Relaxed point defects in In8Al8S9Se7 (P-1)

Each is one defect in a periodic cell, named by the atoms that it adds and removes. Nearby atoms may have rearranged, and its site needn't be the most stable one. Unless it was free, the lattice is the bulk crystal's, which may come from another functional.

One interstitial S atom (Al32In32S37Se28, charge -2), relaxed in r2SCAN+rVV10:
129
Lattice="-0.1579 14.8013 -0.0873 -1.7161 1.5521 15.3973 14.6124 7.4028 -0.0983" pbc="T T T"
Se 9.025 17.606 0.845
Se 1.491 10.247 0.866
Se 9.02 10.211 0.933
Se 1.715 2.774 0.988
Se 1.815 6.459 1.035
Se 9.311 13.926 0.963
Se 9.23 6.571 1.117
Se 1.919 13.859 1.065
In 5.755 17.484 1.625
In 12.322 6.563 1.689
In 13.17 10.12 1.664
In 4.958 13.79 1.735
In 12.382 13.919 1.707
In 13 17.661 1.651
In 5.716 10.229 1.764
In 5.077 6.559 1.909
Al 1.638 8.418 2.367
Al 9.176 12.05 2.421
Al 1.702 15.776 2.444
Al 9.085 15.808 2.402
Al 9 19.425 2.39
Al 1.824 4.604 2.527
Al 9.043 8.476 2.543
Al 1.801 11.967 2.516
S 7.237 4.533 3.607
S 3.507 8.38 3.555
S 7.301 12.138 3.647
S 7.207 15.71 3.637
S -0.189 8.419 3.684
S -0.098 12.062 3.734
S 3.561 15.788 3.7
S 10.81 19.491 3.719
S 0.022 0.859 3.83
S -0.063 4.517 3.755
S 10.929 8.439 3.789
S 3.644 11.88 3.788
S 10.961 12.159 3.781
S 10.859 15.746 3.787
S 3.636 4.721 3.858
S 7.195 8.463 3.861
Al 7.181 17.562 4.934
Al 0.001 10.227 5.037
Al 10.818 17.639 5.005
Al 0.085 2.71 5.123
Al 3.741 2.832 5.094
Al 10.984 10.319 5.055
Al 7.332 10.392 5.064
Al 3.819 9.914 5.267
In 5.407 13.653 5.702
In 1.807 14.221 5.734
In 9.087 14.2 5.725
In 2.317 6.773 5.789
In 13.67 13.804 5.753
In 12.711 20.851 5.811
In 9.399 7.073 5.919
In 6.436 6.078 6.167
S 5.403 17.652 6.288
S 5.587 10.976 6.358
Se 12.734 17.795 6.413
S 4.532 7.995 6.497
Se 12.854 10.229 6.496
Se 8.972 17.572 6.497
Se 1.927 2.639 6.628
Se 1.797 10.204 6.565
Se 9.146 10.195 6.59
Se 10.883 13.639 8.584
Se 3.635 13.715 8.639
Se 10.764 20.984 8.604
Se -0.108 13.429 8.723
S 7.225 13.378 8.84
Se 3.635 5.911 8.948
Se -0.002 5.953 8.901
In 3.811 8.988 8.931
In 6.831 10.378 9.048
S 7.258 5.911 9.075
In 3.678 16.799 9.346
In 10.929 16.771 9.335
In 7.078 17.738 9.299
In -0.012 2.911 9.415
In 10.918 9.559 9.446
In 0.125 10.23 9.367
Al 9.064 13.508 10.127
Al 1.796 13.578 10.147
Al 12.622 20.96 10.084
Al 12.668 13.545 10.153
Al 5.441 13.579 10.185
Al 8.986 20.912 10.184
Al 1.81 6.055 10.432
Al 5.471 6.056 10.428
S 12.691 22.858 11.31
S 9.16 8.038 11.425
S 9.103 11.643 11.393
S 1.745 11.741 11.435
S 9.072 15.395 11.375
S 12.748 15.431 11.396
S 1.803 15.481 11.354
S 9.032 19.058 11.444
S 12.768 19.141 11.415
S 5.487 11.732 11.479
S 12.777 11.72 11.478
S 5.482 15.445 11.462
S 1.781 7.979 11.567
S 5.521 7.994 11.56
S 5.426 19.066 11.696
S 1.767 4.251 11.761
Al 11.011 7.968 12.708
Al 3.6 11.717 12.693
Al 10.906 11.735 12.724
Al 3.602 15.367 12.713
Al 10.905 15.35 12.692
Al 10.907 19.125 12.675
Al 3.648 7.97 12.808
Al 3.663 4.309 12.959
In 7.656 9.846 13.377
In 0.374 9.817 13.549
In -0.48 13.631 13.49
In 6.858 13.584 13.533
In 0.263 17.101 13.544
In 7.648 17.229 13.486
In -0.39 6.192 13.596
In 6.915 6.294 13.668
Se 10.803 17.247 14.128
Se 10.825 9.84 14.158
Se 3.473 9.885 14.204
Se 3.714 13.546 14.223
Se 10.982 13.557 14.248
Se 3.386 17.177 14.246
Se 11.015 20.98 14.17
Se 3.805 6.195 14.41

One interstitial S atom (Al32In32S37Se28, charge -1, atomic moments summing to 0.7 μB), relaxed in r2SCAN+rVV10:
129
Lattice="-0.1579 14.8013 -0.0873 -1.7161 1.5521 15.3973 14.6124 7.4028 -0.0983" pbc="T T T"
Se 9.075 10.235 0.948
Se 1.493 10.251 0.872
Se 8.971 17.658 0.915
Se 1.705 2.737 0.962
Se 1.828 6.466 0.976
Se 9.247 13.97 1.002
Se 9.281 6.584 1.124
Se 1.983 13.849 1.122
In 13.215 10.039 1.635
In 5.737 17.543 1.622
In 12.179 21.312 1.61
In 5.751 10.219 1.743
In 12.354 13.964 1.699
In 13.068 17.731 1.672
In 5.043 6.547 1.775
In 5.024 13.782 1.756
Al 1.65 8.403 2.352
Al 9.184 12.075 2.443
Al 1.806 4.602 2.459
Al 9.084 8.491 2.539
Al 1.839 11.941 2.545
Al 1.753 15.782 2.472
Al 9.049 15.848 2.453
Al 9.008 19.481 2.45
S 3.536 8.333 3.519
S -0.076 4.508 3.687
S 7.231 4.63 3.679
S -0.185 8.377 3.657
S 7.309 12.149 3.671
S 3.62 15.849 3.733
S 7.165 15.768 3.699
S 3.629 4.744 3.757
S 7.226 8.476 3.837
S 3.696 11.815 3.793
S -0.018 12.019 3.819
S 10.977 12.164 3.784
S 10.848 15.769 3.799
S 10.791 19.543 3.815
S 0.076 0.847 3.866
S 10.912 8.392 3.886
Al 7.205 17.627 4.968
Al 10.833 17.647 5.036
Al 0.1 2.739 5.099
Al 3.753 2.934 5.073
Al 0.044 10.138 5.061
Al 11.01 10.336 5.064
Al 7.333 10.388 5.061
Al 3.87 9.857 5.197
In 5.318 13.572 5.684
In 13.615 13.736 5.747
In 2.308 6.73 5.777
In 9.042 14.262 5.756
In 1.867 14.373 5.793
In 12.811 20.838 5.794
In 9.245 7.272 5.916
In 6.503 5.987 6.183
S 5.418 18.004 6.297
S 4.706 7.777 6.431
S 5.577 10.876 6.369
Se 12.769 17.741 6.424
Se 12.887 10.299 6.491
Se 8.982 17.558 6.538
Se 1.951 2.708 6.608
Se 1.878 9.933 6.566
Se 9.156 10.189 6.595
Se 10.742 21.036 8.491
Se 10.858 13.627 8.599
Se -0.091 13.448 8.701
Se 3.618 13.727 8.672
S 7.202 13.394 8.849
Se 3.582 5.832 8.936
Se -0.03 5.947 8.901
In 3.895 8.874 8.91
S 7.198 5.822 8.989
In 6.872 10.385 9.146
In 10.924 16.757 9.335
In 10.93 9.624 9.446
In 0.058 10.28 9.397
In 3.654 16.837 9.416
In 7.103 17.607 9.414
In 0.002 2.907 9.465
Al 12.597 20.992 10.007
Al 9.039 13.514 10.135
Al 8.957 20.91 10.068
Al 12.649 13.536 10.159
Al 1.779 13.595 10.174
Al 5.428 13.592 10.205
Al 5.435 5.992 10.387
Al 1.775 6.051 10.437
S 9.126 8.024 11.338
S 12.718 19.172 11.346
S 12.654 22.863 11.27
S 9.08 11.655 11.409
S 9.061 15.393 11.397
S 12.737 15.422 11.404
S 1.791 15.495 11.388
S 9.008 19.073 11.36
S 5.529 7.94 11.503
S 1.802 8.011 11.505
S 5.477 11.742 11.495
S 12.756 11.711 11.484
S 1.727 11.763 11.463
S 5.469 15.449 11.502
S 5.402 19.023 11.679
S 1.724 4.261 11.79
Al 10.867 19.122 12.623
Al 10.962 7.963 12.65
Al 3.589 11.724 12.707
Al 10.887 11.729 12.734
Al 10.901 15.356 12.709
Al 3.657 7.966 12.761
Al 3.588 15.369 12.753
Al 3.642 4.297 12.954
In 7.657 9.822 13.381
In 0.386 9.822 13.538
In -0.537 13.638 13.46
In 7.666 17.241 13.527
In -0.415 6.183 13.58
In 6.927 6.254 13.636
In 6.851 13.583 13.556
In 0.246 17.053 13.589
Se 10.769 9.813 14.135
Se 10.793 17.273 14.117
Se 10.96 20.977 14.114
Se 3.488 9.866 14.184
Se 3.705 13.542 14.253
Se 10.99 13.552 14.262
Se 3.363 17.188 14.275
Se 3.814 6.201 14.371

One interstitial Se atom (Al32In32S36Se29, charge -2), relaxed in r2SCAN+rVV10:
129
Lattice="-0.1579 14.8013 -0.0873 -1.7161 1.5521 15.3973 14.6124 7.4028 -0.0983" pbc="T T T"
Se 1.535 10.175 0.845
Se 1.727 2.727 0.928
Se 8.983 10.337 0.894
Se 8.839 17.685 0.894
Se 1.827 6.404 1.021
Se 9.27 14.018 1.011
Se 9.121 6.615 1.087
Se 1.993 13.799 1.061
In 12.242 6.573 1.606
In 13.167 10.084 1.576
In 5.68 10.351 1.709
In 12.339 13.923 1.714
In 5.719 17.571 1.669
In 13.019 17.655 1.654
In 5.039 13.826 1.754
In 5.068 6.505 1.86
Al 1.654 8.352 2.366
Al 9.162 12.129 2.444
Al 1.711 15.737 2.394
Al 8.892 19.511 2.426
Al 1.809 4.534 2.493
Al 9.007 8.562 2.454
Al 1.853 11.896 2.496
Al 9.043 15.898 2.452
S 3.531 8.317 3.541
S 10.908 8.531 3.645
S 10.801 19.521 3.615
S 0.015 0.82 3.745
S -0.085 4.472 3.709
S -0.182 8.345 3.669
S 7.126 8.628 3.718
S -0.043 11.963 3.702
S 7.3 12.259 3.684
S 3.548 15.758 3.689
S 7.186 15.825 3.718
S 3.629 4.644 3.805
S 7.181 4.71 3.769
S 3.68 11.805 3.784
S 10.92 12.227 3.846
S 10.852 15.827 3.789
Al 0.055 10.139 5.032
Al 10.936 10.325 5.036
Al 7.172 17.675 5.022
Al 10.844 17.721 4.995
Al 0.041 2.66 5.059
Al 3.738 2.803 5.101
Al 7.311 10.482 5.053
Al 3.89 9.857 5.228
In 2.472 6.621 5.739
In 5.217 13.685 5.674
In 13.819 13.774 5.749
In 9.086 14.157 5.694
In 10.481 6.7 5.834
In 1.805 14.344 5.763
In 7.455 6.804 5.896
In 13.329 20.915 5.887
S 5.371 17.632 6.332
Se 4.924 7.737 6.439
Se 12.823 10.114 6.449
S 5.56 10.992 6.366
Se 12.781 17.869 6.381
Se 9.018 17.775 6.518
Se 1.879 2.578 6.587
Se 1.868 9.955 6.557
Se 9.103 10.164 6.562
Se 10.845 13.668 8.597
Se 3.563 13.693 8.683
S 7.179 13.407 8.827
Se 10.736 20.904 8.761
Se 3.557 5.862 8.942
Se -0.051 5.951 8.927
In 3.895 8.915 8.942
Se -0.153 13.381 8.868
S 7.23 5.856 9.011
In 6.899 10.413 8.994
In 7.024 17.727 9.121
In 10.886 9.34 9.411
In 3.632 16.828 9.381
In 10.875 16.793 9.368
In -0.117 2.919 9.459
In 0.106 10.217 9.462
Al 9.017 13.522 10.119
Al 12.616 13.549 10.171
Al 1.771 13.578 10.241
Al 5.404 13.584 10.185
Al 8.886 20.858 10.234
Al 12.586 20.902 10.229
Al 5.439 6.01 10.366
Al 1.764 6.051 10.453
S 9.083 8.006 11.448
S 9.051 11.655 11.379
S 9.033 15.402 11.382
S 12.701 15.428 11.428
S 1.768 15.505 11.398
S 5.439 15.467 11.443
S 12.63 22.842 11.383
S 1.775 8.005 11.54
S 5.495 7.961 11.495
S 1.719 11.747 11.53
S 12.728 11.715 11.486
S 5.466 11.752 11.497
S 8.959 19.025 11.516
S 12.726 19.092 11.557
S 5.375 19.04 11.662
S 1.707 4.254 11.792
Al 10.928 7.956 12.743
Al 3.601 11.726 12.74
Al 10.845 11.724 12.712
Al 3.586 15.397 12.73
Al 10.852 15.355 12.718
Al 3.644 7.976 12.781
Al 10.825 19.095 12.756
Al 3.629 4.316 12.947
In 7.543 9.881 13.312
In 7.537 17.206 13.44
In 6.853 13.648 13.53
In -0.441 6.181 13.576
In 6.891 6.256 13.647
In 0.38 9.766 13.605
In -0.518 13.62 13.583
In 0.245 17.068 13.573
Se 10.728 9.844 14.165
Se 3.519 9.87 14.221
Se 10.941 13.54 14.246
Se 3.714 13.579 14.237
Se 10.713 17.215 14.197
Se 10.932 20.979 14.221
Se 3.382 17.206 14.268
Se 3.779 6.207 14.381

One interstitial Se atom (Al32In32S36Se29, charge -1, atomic moments summing to 0.6 μB), loosely relaxed in r2SCAN+rVV10:
129
Lattice="-0.1579 14.8013 -0.0873 -1.7161 1.5521 15.3973 14.6124 7.4028 -0.0983" pbc="T T T"
Se 1.515 10.193 0.885
Se 9.076 10.317 0.916
Se 1.702 2.711 0.959
Se 1.879 6.416 1.036
Se 9.28 14.033 1.005
Se 8.848 17.724 0.968
Se 9.163 6.615 1.121
Se 1.939 13.809 1.062
In 12.276 6.524 1.567
In 13.163 10.087 1.604
In 5.654 10.336 1.692
In 4.991 13.854 1.745
In 12.336 13.946 1.693
In 5.7 17.543 1.657
In 13.076 17.626 1.652
In 5.056 6.505 1.812
Al 1.687 8.36 2.39
Al 9.176 12.136 2.434
Al 1.683 15.724 2.432
Al 1.821 4.535 2.497
Al 9.07 8.559 2.48
Al 1.827 11.928 2.518
Al 9.045 15.895 2.476
Al 8.887 19.544 2.489
S 3.579 8.326 3.553
S -0.071 4.482 3.715
S -0.153 8.34 3.686
S 7.176 8.619 3.731
S 7.298 12.237 3.657
S 3.524 15.736 3.726
S 7.173 15.849 3.721
S -0.011 0.817 3.796
S 3.648 4.628 3.803
S 10.917 8.483 3.775
S 3.668 11.849 3.78
S -0.053 11.969 3.764
S 10.943 12.211 3.827
S 10.858 15.83 3.812
S 10.755 19.557 3.756
S 7.187 4.749 3.873
Al 0.041 2.678 5.081
Al 3.739 2.795 5.115
Al 0.079 10.12 5.06
Al 10.954 10.354 5.082
Al 7.334 10.492 5.059
Al 7.156 17.655 5.078
Al 10.841 17.689 5.058
Al 3.868 9.913 5.188
In 7.382 6.79 5.746
In 5.313 13.686 5.727
In 9.104 14.135 5.728
In 2.521 6.565 5.755
In 10.29 6.699 5.793
In 13.788 13.752 5.764
In 1.765 14.369 5.784
In 13.169 20.809 5.893
S 5.559 10.955 6.354
S 5.352 17.639 6.372
Se 12.802 17.836 6.423
Se 5.029 7.653 6.459
Se 12.841 10.198 6.488
Se 1.882 2.607 6.602
Se 1.901 9.926 6.577
Se 9.113 10.243 6.59
Se 9.008 17.701 6.566
Se 10.84 13.656 8.601
Se 10.721 20.946 8.641
Se 3.576 13.705 8.653
Se -0.153 13.407 8.794
S 7.178 13.405 8.829
Se 3.541 5.87 8.925
Se -0.052 5.957 8.927
S 7.226 5.836 8.95
In 3.907 8.906 9.002
In 6.9 10.404 9.007
In 7.018 17.702 9.164
In 10.871 9.481 9.425
In 3.619 16.833 9.372
In 10.884 16.795 9.366
In -0.072 2.921 9.457
In 0.079 10.193 9.474
Al 9.013 13.523 10.126
Al 12.571 20.936 10.135
Al 12.616 13.543 10.172
Al 1.771 13.577 10.195
Al 5.398 13.586 10.182
Al 8.888 20.871 10.156
Al 5.442 6.006 10.322
Al 1.762 6.056 10.449
S 12.621 22.846 11.329
S 9.087 8.006 11.398
S 9.047 11.658 11.396
S 9.036 15.404 11.389
S 12.71 15.422 11.428
S 1.759 15.486 11.387
S 8.972 19.037 11.442
S 1.79 8.02 11.524
S 5.507 7.955 11.466
S 1.712 11.74 11.479
S 5.457 11.743 11.481
S 12.722 11.712 11.493
S 5.433 15.458 11.454
S 12.711 19.12 11.46
S 5.377 19.047 11.634
S 1.702 4.263 11.793
Al 10.927 7.946 12.703
Al 3.584 11.73 12.712
Al 10.845 11.728 12.729
Al 3.572 15.386 12.729
Al 10.861 15.354 12.72
Al 10.83 19.112 12.695
Al 3.659 7.968 12.765
Al 3.634 4.317 12.931
In 7.555 9.844 13.299
In 7.551 17.226 13.409
In -0.526 13.615 13.521
In 6.831 13.626 13.53
In -0.462 6.178 13.591
In 6.903 6.238 13.629
In 0.378 9.77 13.586
In 0.23 17.078 13.558
Se 10.733 9.821 14.148
Se 3.51 9.869 14.192
Se 3.679 13.564 14.237
Se 10.733 17.245 14.156
Se 10.931 20.973 14.186
Se 10.947 13.546 14.264
Se 3.38 17.208 14.257
Se 3.804 6.204 14.37

One interstitial Al atom (Al33In32S36Se28, charge +3), loosely relaxed in r2SCAN+rVV10:
129
Lattice="-0.1579 14.8013 -0.0873 -1.7161 1.5521 15.3973 14.6124 7.4028 -0.0983" pbc="T T T"
Se 9.151 17.552 0.901
Se 1.712 10.182 0.967
Se 9.003 10.155 0.987
Se 9.184 13.841 0.994
Se 1.903 13.911 1.037
Se 1.815 2.779 1.059
Se 1.983 6.476 1.078
Se 9.241 6.506 1.067
In 13.791 17.58 1.495
In 12.416 6.801 1.605
In 5.925 10.122 1.634
In 12.357 13.598 1.564
In 5.1 13.845 1.648
In 5.145 6.606 1.693
In 13.316 10.143 1.671
In 5.024 17.589 1.728
Al 11.229 17.566 2.111
Al 8.874 19.476 2.418
Al 1.858 8.314 2.546
Al 9.078 11.988 2.499
Al 1.831 12.083 2.515
Al 8.894 15.649 2.452
Al 1.721 15.762 2.516
Al 1.857 4.63 2.574
Al 9.084 8.371 2.553
S -0.129 8.363 3.624
S -0.137 11.974 3.607
S 10.909 15.824 3.595
S 10.851 19.308 3.595
S 7.222 4.551 3.733
S 7.181 11.993 3.699
S 7.09 15.647 3.706
S -0.025 4.593 3.798
S 3.708 4.63 3.844
S 7.206 8.299 3.799
S 3.641 12.041 3.799
S 10.89 12.08 3.817
S 3.563 15.733 3.827
S 0.008 0.896 3.858
S 3.639 8.27 3.886
S 10.903 8.273 3.883
Al -0.014 10.172 5.001
Al 7.231 10.182 5.044
Al 7.159 17.518 4.96
Al 0.07 2.766 5.127
Al 3.633 10.183 5.073
Al 10.906 10.202 5.051
Al 10.783 17.558 5.121
Al 3.708 2.811 5.177
In 5.403 13.339 5.905
In 12.854 13.4 5.92
In 1.723 14.392 5.894
In 5.709 5.974 6.006
In 1.789 6.918 5.98
In 8.992 7.07 5.975
In 8.726 14.036 6.049
In 12.818 20.924 5.966
S 5.405 17.762 6.341
S 5.441 10.385 6.389
Se 12.742 17.744 6.389
Se 12.803 10.341 6.481
Se 8.949 17.368 6.538
Se 1.771 10.066 6.557
Se 9.058 10.103 6.583
Se 1.878 2.662 6.684
Se 3.648 13.731 8.617
Se 10.894 13.716 8.594
Se 10.829 21.073 8.553
Se 3.722 6.299 8.65
Se -0.099 13.418 8.736
Se -0.002 6.014 8.782
S 7.349 5.97 8.901
S 7.275 13.406 8.859
In 7.168 10.359 9.342
In 7.047 17.771 9.278
In 3.728 9.467 9.418
In 10.992 9.469 9.448
In -0.095 10.296 9.418
In 3.65 16.904 9.389
In 10.918 16.919 9.415
In -0.032 2.899 9.474
Al 1.819 13.58 10.142
Al 12.722 13.607 10.122
Al 9.021 20.922 10.111
Al 12.638 20.989 10.1
Al 1.903 6.162 10.198
Al 5.534 6.203 10.202
Al 5.455 13.616 10.168
Al 9.102 13.564 10.163
S 1.901 8.062 11.41
S 1.786 11.74 11.428
S 9.128 11.698 11.418
S 12.834 11.77 11.435
S 1.812 15.473 11.364
S 5.499 15.477 11.447
S 9.147 15.452 11.407
S 12.821 15.469 11.402
S 9.089 19.077 11.401
S 12.765 19.173 11.44
S 12.727 22.848 11.38
S 1.904 4.325 11.487
S 9.203 7.995 11.453
S 5.577 8.073 11.472
S 5.495 11.778 11.483
S 5.442 19.184 11.455
Al 10.972 11.738 12.696
Al 3.617 11.758 12.728
Al 3.626 15.402 12.714
Al 10.988 15.392 12.722
Al 10.91 19.143 12.725
Al 3.729 4.372 12.801
Al 11.042 7.947 12.769
Al 3.715 7.983 12.759
In 7.589 17.199 13.265
In 0.38 9.76 13.412
In 7.711 9.877 13.432
In -0.346 13.649 13.405
In -0.334 6.171 13.514
In 7.013 6.265 13.471
In 6.875 13.572 13.526
In 0.516 2.456 13.55
Se 3.501 9.878 14.175
Se 10.851 9.864 14.158
Se 3.73 13.589 14.249
Se 11.129 13.558 14.228
Se 3.454 17.284 14.156
Se 10.835 17.267 14.193
Se 3.869 6.198 14.319
Se 11.023 20.964 14.269

One interstitial In atom (Al32In33S36Se28, charge +3), loosely relaxed in r2SCAN+rVV10:
129
Lattice="-0.1579 14.8013 -0.0873 -1.7161 1.5521 15.3973 14.6124 7.4028 -0.0983" pbc="T T T"
In 11.553 17.544 0.362
Se 8.992 10.153 0.942
Se 9.007 17.552 0.856
Se 9.333 6.491 1.043
Se 9.285 13.851 0.966
Se 1.806 2.786 1.066
Se 1.961 6.511 1.138
Se 1.683 10.175 1.082
Se 1.874 13.883 1.076
In 5.92 10.131 1.65
In 5.144 6.62 1.714
In 13.305 10.135 1.704
In 5.098 13.835 1.72
In 5.097 17.592 1.718
In 12.445 6.725 1.781
In 12.358 13.692 1.757
In 13.793 17.564 2.003
Al 9.047 19.46 2.439
Al 9.109 8.363 2.499
Al 9.112 11.991 2.452
Al 9.058 15.675 2.45
Al 1.73 15.761 2.523
Al 1.86 4.631 2.587
Al 1.889 8.328 2.634
Al 1.868 12.072 2.579
S 7.28 4.562 3.63
S 7.154 15.685 3.609
S 7.227 11.992 3.674
S 10.891 15.673 3.747
S 10.92 19.392 3.65
S -0.011 4.596 3.828
S 3.722 4.643 3.846
S 7.237 8.3 3.759
S 10.927 8.269 3.841
S -0.088 8.366 3.806
S -0.07 11.965 3.79
S 10.933 12.026 3.769
S 3.59 15.747 3.807
S 0.026 0.901 3.883
S 3.661 12.071 3.876
S 3.677 8.279 3.96
Al 7.205 17.548 4.88
Al 7.285 10.178 5.022
Al 10.94 10.177 5.044
Al 10.858 17.569 4.961
Al 3.686 10.207 5.132
Al 0.096 2.768 5.154
Al 3.726 2.812 5.165
Al 0.04 10.167 5.227
In 8.959 14.324 5.797
In 5.78 5.979 5.9
In 9.027 6.992 5.885
In 5.63 13.413 5.928
In 12.781 13.408 5.934
In 1.746 14.358 5.926
In 12.593 20.884 5.865
In 1.886 6.807 6.05
S 5.455 17.767 6.282
S 5.525 10.402 6.398
Se 9 17.457 6.445
Se 12.817 10.326 6.49
Se 12.709 17.742 6.457
Se 9.1 10.045 6.564
Se 1.916 2.682 6.697
Se 1.873 10.048 6.692
Se 10.806 21.158 8.527
Se 3.649 13.739 8.594
Se 10.864 13.658 8.617
Se 3.691 6.261 8.653
Se -0.093 13.506 8.674
Se -0.041 6.014 8.802
S 7.232 13.37 8.832
S 7.318 5.956 8.853
In 7.058 17.775 9.019
In 7.151 10.354 9.269
In 10.851 16.834 9.318
In 3.764 9.454 9.415
In 10.971 9.512 9.398
In -0.108 10.312 9.361
In 3.655 16.911 9.373
In -0.067 2.898 9.492
Al 12.645 21.057 10.039
Al 9.04 13.53 10.146
Al 1.81 13.6 10.093
Al 12.683 13.59 10.148
Al 8.992 20.927 10.062
Al 1.869 6.162 10.207
Al 5.523 6.181 10.181
Al 5.44 13.583 10.157
S 9.076 19.05 11.303
S 12.82 19.19 11.289
S 9.114 8.013 11.386
S 1.869 8.078 11.391
S 9.094 11.677 11.418
S 1.76 11.764 11.397
S 9.017 15.421 11.393
S 1.756 15.46 11.377
S 5.44 15.463 11.431
S 12.705 15.465 11.418
S 5.41 19.153 11.43
S 12.684 22.839 11.428
S 1.87 4.328 11.505
S 5.554 8.041 11.462
S 5.47 11.759 11.483
S 12.814 11.781 11.505
Al 10.959 19.127 12.495
Al 3.68 7.982 12.737
Al 10.926 8.004 12.696
Al 10.918 11.726 12.722
Al 3.59 11.759 12.709
Al 10.836 15.316 12.684
Al 3.579 15.388 12.714
Al 3.706 4.371 12.794
In 7.223 17.262 13.052
In -0.064 13.575 13.328
In 0.377 9.731 13.449
In 7.653 9.891 13.444
In 6.919 6.314 13.492
In 6.878 13.559 13.536
In 0.474 2.518 13.59
In -0.489 6.246 13.574
Se 3.479 17.28 14.146
Se 11.015 17.315 14.07
Se 11.008 20.909 14.124
Se 10.768 9.842 14.171
Se 3.465 9.877 14.155
Se 3.648 13.577 14.246
Se 3.86 6.204 14.305
Se 10.998 13.56 14.255

One interstitial In atom (Al32In33S36Se28, charge +1), relaxed in r2SCAN+rVV10:
129
Lattice="-0.1579 14.8013 -0.0873 -1.7161 1.5521 15.3973 14.6124 7.4028 -0.0983" pbc="T T T"
Se 1.394 10.203 1.016
Se 9.14 10.187 0.998
Se 9.042 17.556 0.969
Se 1.509 2.745 1.055
Se 1.782 6.495 1.105
Se 9.432 6.478 1.107
Se 1.811 13.887 1.064
Se 9.287 13.892 1.082
In 13.224 9.402 1.52
In 12.141 21.264 1.545
In 5.907 10.144 1.649
In 5.774 17.541 1.624
In 13.049 18.281 1.594
In 4.986 6.558 1.703
In 4.979 13.91 1.663
In 12.547 15.311 1.792
In 12.67 12.324 1.869
Al 1.69 8.391 2.546
Al 9.156 8.382 2.54
Al 1.741 12.019 2.531
Al 9.099 12.021 2.517
Al 1.699 15.76 2.517
Al 9.015 15.753 2.52
Al 9.056 19.385 2.478
Al 1.783 4.603 2.552
S 3.699 4.606 3.711
S 7.288 4.606 3.714
S 3.596 8.348 3.747
S 7.236 8.295 3.72
S 3.624 12.042 3.731
S 7.194 11.988 3.697
S 7.118 15.714 3.731
S 3.564 15.719 3.762
S 0.013 0.894 3.925
S 10.936 8.26 3.921
S -0.08 12.011 3.875
S 10.833 19.445 3.852
S 0.047 4.674 3.99
S -0.062 8.248 3.972
S 10.852 12.06 3.953
S 10.785 15.656 3.955
Al 3.634 10.204 5.024
Al 7.264 10.151 5.01
Al 7.174 17.596 4.979
Al 3.723 2.811 5.068
Al 10.907 10.146 5.144
Al 10.819 17.594 5.115
Al 0.075 2.761 5.189
Al -0.008 10.162 5.17
In 12.713 20.903 5.834
In 5.561 5.994 5.898
In 1.909 6.892 5.885
In 8.983 6.867 5.876
In 5.496 13.368 5.851
In 1.779 14.311 5.862
In 8.84 14.345 5.921
In 12.779 13.481 5.962
S 5.458 10.353 6.323
S 5.372 17.83 6.293
Se 12.814 10.309 6.549
Se 12.726 17.752 6.521
Se 9.03 10.002 6.611
Se 1.87 10.069 6.624
Se 8.94 17.485 6.584
Se 1.947 2.655 6.654
Se 10.874 13.735 8.535
Se 10.8 21.11 8.492
Se 3.65 13.751 8.644
Se 0.037 6.087 8.724
Se 3.739 6.341 8.704
Se -0.057 13.46 8.673
S 7.208 13.413 8.818
S 7.294 6.004 8.87
In 7.06 10.409 9.235
In 10.963 9.526 9.332
In 10.878 16.955 9.31
In 7.016 17.804 9.267
In 0.078 2.932 9.426
In 3.77 9.446 9.403
In -0.007 10.315 9.394
In 3.691 16.874 9.351
Al 12.733 13.645 10.03
Al 8.986 20.972 10.041
Al 12.651 21.026 9.99
Al 1.803 13.622 10.144
Al 9.054 13.575 10.082
Al 1.895 6.224 10.206
Al 5.45 13.637 10.197
Al 5.538 6.223 10.251
S 9.119 11.693 11.305
S 12.85 11.801 11.328
S 9.072 15.462 11.307
S 12.811 15.499 11.312
S 9.029 19.111 11.302
S 12.769 19.193 11.306
S 12.747 22.891 11.259
S 1.895 8.124 11.415
S 9.167 8.06 11.359
S 1.78 11.791 11.446
S 1.8 15.523 11.355
S 1.86 4.389 11.498
S 5.59 8.094 11.52
S 5.507 11.814 11.53
S 5.492 15.506 11.465
S 5.431 19.204 11.5
Al 10.894 19.152 12.542
Al 11.04 8.006 12.602
Al 10.972 11.783 12.56
Al 10.937 15.405 12.568
Al 3.612 11.809 12.739
Al 3.608 15.437 12.707
Al 3.691 4.411 12.797
Al 3.706 8.026 12.765
In 7.705 9.93 13.347
In -0.453 13.639 13.416
In 7.692 17.261 13.424
In 0.465 2.463 13.529
In -0.427 6.241 13.472
In 0.384 9.86 13.514
In 6.99 6.213 13.583
In 6.86 13.683 13.576
Se 10.886 9.912 14.017
Se 10.804 17.287 14.008
Se 11.006 20.994 14.039
Se 11.074 13.596 14.083
Se 3.378 17.319 14.142
Se 3.483 9.922 14.185
Se 3.819 6.235 14.324
Se 3.72 13.64 14.261
